Relaxed point defects in NbTa2O8 (C2/m)

Each is one defect in a periodic cell, named by the atoms that it adds and removes. Nearby atoms may have rearranged, and its site needn't be the most stable one. Unless it was free, the lattice is the bulk crystal's, which may come from another functional.

One interstitial Li atom (LiNb6O48Ta12, net moment 0.1 μB), relaxed in r2SCAN with the lattice free:
67
Lattice="6.5665 5.7677 -3.859 6.5644 -5.7667 -3.8609 13.1795 -0.001 -19.355" pbc="T T T"
O 24.353 -0.093 -25.146
O 19.758 -5.018 -23.171
Ta 21.647 -1.937 -23.162
O 22.216 -0.002 -23.188
O 19.756 1.886 -23.21
O 19.761 5.032 -23.194
Ta 21.667 1.926 -23.127
O 17.856 -1.907 -21.308
O 17.801 2.02 -21.289
Li 17.226 3.844 -21.297
O 17.279 -3.826 -19.363
O 15.671 -1.943 -19.354
Ta 17.833 -1.937 -19.441
O 17.295 -0.001 -19.365
O 17.296 3.821 -19.363
O 15.662 1.942 -19.328
Ta 17.849 1.896 -19.349
O 19.746 1.875 -19.34
Nb 15.131 -0.001 -19.205
O 15.119 -3.845 -17.393
O 17.826 -1.895 -17.425
O 15.15 -0.008 -17.392
O 17.8 1.913 -17.415
O 15.126 3.866 -17.404
O 15.652 -1.939 -15.466
O 13.19 -0.73 -15.505
Nb 11.248 0.028 -15.52
O 17.273 0.008 -15.459
O 13.193 0.754 -15.524
O 15.649 1.947 -15.463
O 13.183 3.827 -15.475
Ta 15.095 -3.841 -15.389
Ta 15.082 3.832 -15.447
Nb 15.125 0.005 -15.327
O 11.247 -0.006 -13.562
O 15.11 0 -13.513
Nb 11.221 -0.006 -11.686
Ta 11.227 3.833 -11.697
Ta 11.251 -3.829 -11.649
O 10.698 -1.941 -11.613
O 13.167 -0.744 -11.626
O 9.072 -0.004 -11.61
O 13.163 0.74 -11.629
O 10.693 1.936 -11.616
Nb 15.092 0.004 -11.446
O 11.218 -3.856 -9.68
O 8.544 -1.901 -9.666
O 11.243 0.002 -9.681
O 8.536 1.922 -9.654
O 11.202 3.871 -9.683
O 9.045 -0.001 -7.756
Nb 11.207 0.024 -7.836
O 9.057 -3.824 -7.741
O 6.588 -1.938 -7.696
Ta 8.47 -1.936 -7.74
O 10.69 -1.944 -7.727
O 6.59 1.931 -7.74
O 10.676 1.94 -7.721
O 9.071 3.828 -7.711
Ta 8.498 1.93 -7.649
O 8.665 -1.899 -5.793
O 8.514 1.895 -5.775
Ta 4.654 -1.938 -3.962
O 6.583 -1.937 -3.911
Ta 4.675 1.899 -3.941
O 4.126 0.002 -3.836
O 1.936 0.017 -1.911
